Relaxed crystal structures

RbBaCu2Te4 (P4mm), relaxed in r2SCAN:
{"group": "P4mm", "cell": {"a": 4.483, "c": 12.15}, "sites": [["Rb", "1a", 0, 0, 0], ["Te", "1b", 0.5, 0.5, 0.1525], ["Cu", "2c", 0.5, 0, 0.2667], ["Te", "1a", 0, 0, 0.3953], ["Ba", "1b", 0.5, 0.5, 0.5129], ["Te", "2c", 0.5, 0, 0.7446]]}

KPd2InTe4 (I-42m), relaxed in r2SCAN:
{"group": "I-42m", "cell": {"a": 7.256, "c": 9.446}, "sites": [["In", "2a", 0, 0, 0], ["K", "2b", 0, 0, 0.5], ["Pd", "4d", 0, 0.5, 0.25], ["Te", "8i", 0.2193, 0.2193, 0.1781]]}

NiPtTe2 (R3m), relaxed in r2SCAN:
{"group": "R3m", "cell": {"a": 3.891, "c": 20.169}, "sites": [["Te", "3a", 0, 0, 0], ["Ni", "3a", 0, 0, 0.7199], ["Pt", "3a", 0, 0, 0.4516], ["Te", "3a", 0, 0, 0.1846]]}

Hg2PdPtTe4 (P-3m1), relaxed in r2SCAN:
{"group": "P-3m1", "cell": {"a": 3.995, "c": 16.778}, "sites": [["Pd", "1a", 0, 0, 0], ["Pt", "1b", 0, 0, 0.5], ["Hg", "2c", 0, 0, 0.2457], ["Te", "2d", "1/3", "2/3", 0.0835], ["Te", "2d", "1/3", "2/3", 0.5833]]}

LiHgZr2Te4 (P-3m1), relaxed in r2SCAN:
{"group": "P-3m1", "cell": {"a": 4.014, "c": 16.986}, "sites": [["Li", "1a", 0, 0, 0], ["Hg", "1b", 0, 0, 0.5], ["Zr", "2c", 0, 0, 0.2132], ["Te", "2d", "1/3", "2/3", 0.1055], ["Te", "2d", "1/3", "2/3", 0.6842]]}

TlInZr2Te4 (P-3m1), relaxed in r2SCAN:
{"group": "P-3m1", "cell": {"a": 4.02, "c": 17.549}, "sites": [["In", "1a", 0, 0, 0], ["Tl", "1b", 0, 0, 0.5], ["Zr", "2c", 0, 0, 0.2482], ["Te", "2d", "1/3", "2/3", 0.1462], ["Te", "2d", "1/3", "2/3", 0.6503]]}

LiHgIr2Te4 (P-3m1), relaxed in r2SCAN:
{"group": "P-3m1", "cell": {"a": 4.06, "c": 13.97}, "sites": [["Li", "1a", 0, 0, 0], ["Hg", "1b", 0, 0, 0.5], ["Ir", "2c", 0, 0, 0.2078], ["Te", "2d", "1/3", "2/3", 0.1181], ["Te", "2d", "1/3", "2/3", 0.6956]]}

KLiIr2Te4 (P-3m1), relaxed in r2SCAN:
{"group": "P-3m1", "cell": {"a": 4.11, "c": 13.72}, "sites": [["Li", "1a", 0, 0, 0], ["K", "1b", 0, 0, 0.5], ["Ir", "2c", 0, 0, 0.2175], ["Te", "2d", "1/3", "2/3", 0.1245], ["Te", "2d", "1/3", "2/3", 0.6877]]}

K2PtIrTe4 (P-3m1), relaxed in r2SCAN:
{"group": "P-3m1", "cell": {"a": 4.11, "c": 15.719}, "sites": [["Ir", "1a", 0, 0, 0], ["Pt", "1b", 0, 0, 0.5], ["K", "2c", 0, 0, 0.2453], ["Te", "2d", "1/3", "2/3", 0.082], ["Te", "2d", "1/3", "2/3", 0.5881]]}

LiCuRh2Te4 (P-3m1), relaxed in r2SCAN:
{"group": "P-3m1", "cell": {"a": 4.137, "c": 11.391}, "sites": [["Li", "1a", 0, 0, 0], ["Cu", "1b", 0, 0, 0.5], ["Rh", "2c", 0, 0, 0.2608], ["Te", "2d", "1/3", "2/3", 0.1478], ["Te", "2d", "1/3", "2/3", 0.6264]]}

Li2PtIrTe4 (P-3m1), relaxed in r2SCAN:
{"group": "P-3m1", "cell": {"a": 4.102, "c": 12.481}, "sites": [["Ir", "1a", 0, 0, 0], ["Pt", "1b", 0, 0, 0.5], ["Li", "2c", 0, 0, 0.241], ["Te", "2d", "1/3", "2/3", 0.1037], ["Te", "2d", "1/3", "2/3", 0.6116]]}
